Relaxed point defects in Ba3In4Bi4 (C2/m)

Each is one defect in a periodic cell, named by the atoms that it adds and removes. Nearby atoms may have rearranged, and its site needn't be the most stable one. Unless it was free, the lattice is the bulk crystal's, which may come from another functional.

One In vacancy (Ba15Bi20In19), relaxed in r2SCAN+rVV10:
54
Lattice="7.3036 0 -10.3533 8.4888 11.6387 0.3659 8.4888 -11.6387 0.3659" pbc="T T T"
In 14.367 -2.312 -9.964
In 14.367 2.312 -9.964
In 14.37 -6.938 -9.942
In 14.37 6.938 -9.942
In 21.941 0 -9.428
In 10.448 0 -9.064
Bi 13.439 0 -8.359
Bi 13.538 -9.244 -8.161
In 10.614 -4.682 -8.182
Bi 13.532 -4.635 -8.24
Bi 13.532 4.635 -8.24
In 10.614 4.682 -8.182
Bi 13.538 9.244 -8.161
In 19.078 -2.305 -7.786
In 19.078 2.305 -7.786
Ba 7.392 0 -7.092
Ba 15.796 -6.925 -6.605
Ba 15.753 -2.284 -6.648
Ba 15.753 2.284 -6.648
Ba 15.796 6.925 -6.605
Bi 9.854 -2.373 -6.376
Bi 9.854 2.373 -6.376
Bi 9.907 -7.032 -6.288
Bi 9.907 7.032 -6.288
Bi 18.382 0 -5.864
Ba 12.053 0 -5.019
Ba 12.128 -4.637 -4.813
Ba 12.128 4.637 -4.813
Ba 12.153 -9.317 -4.703
Ba 12.153 9.317 -4.703
Bi 5.963 0 -3.679
Bi 14.426 -6.926 -3.298
Bi 14.424 -2.313 -3.321
Bi 14.424 2.313 -3.321
Bi 14.426 6.926 -3.298
Ba 8.525 -2.375 -3.043
Ba 8.525 2.375 -3.043
Ba 8.596 -7.049 -2.938
Ba 8.596 7.049 -2.938
Ba 17.04 0 -2.425
In 5.217 -2.372 -1.77
In 5.217 2.372 -1.77
In 13.541 0 -1.656
Bi 10.801 -4.652 -1.38
In 13.715 -4.639 -1.403
Bi 10.667 0 -1.443
In 13.715 4.639 -1.403
Bi 10.801 4.652 -1.38
Bi 10.831 -9.53 -1.022
Bi 10.831 9.53 -1.022
In 10.052 -7.004 0.315
In 10.013 -2.332 0.311
In 10.013 2.332 0.311
In 10.052 7.004 0.315
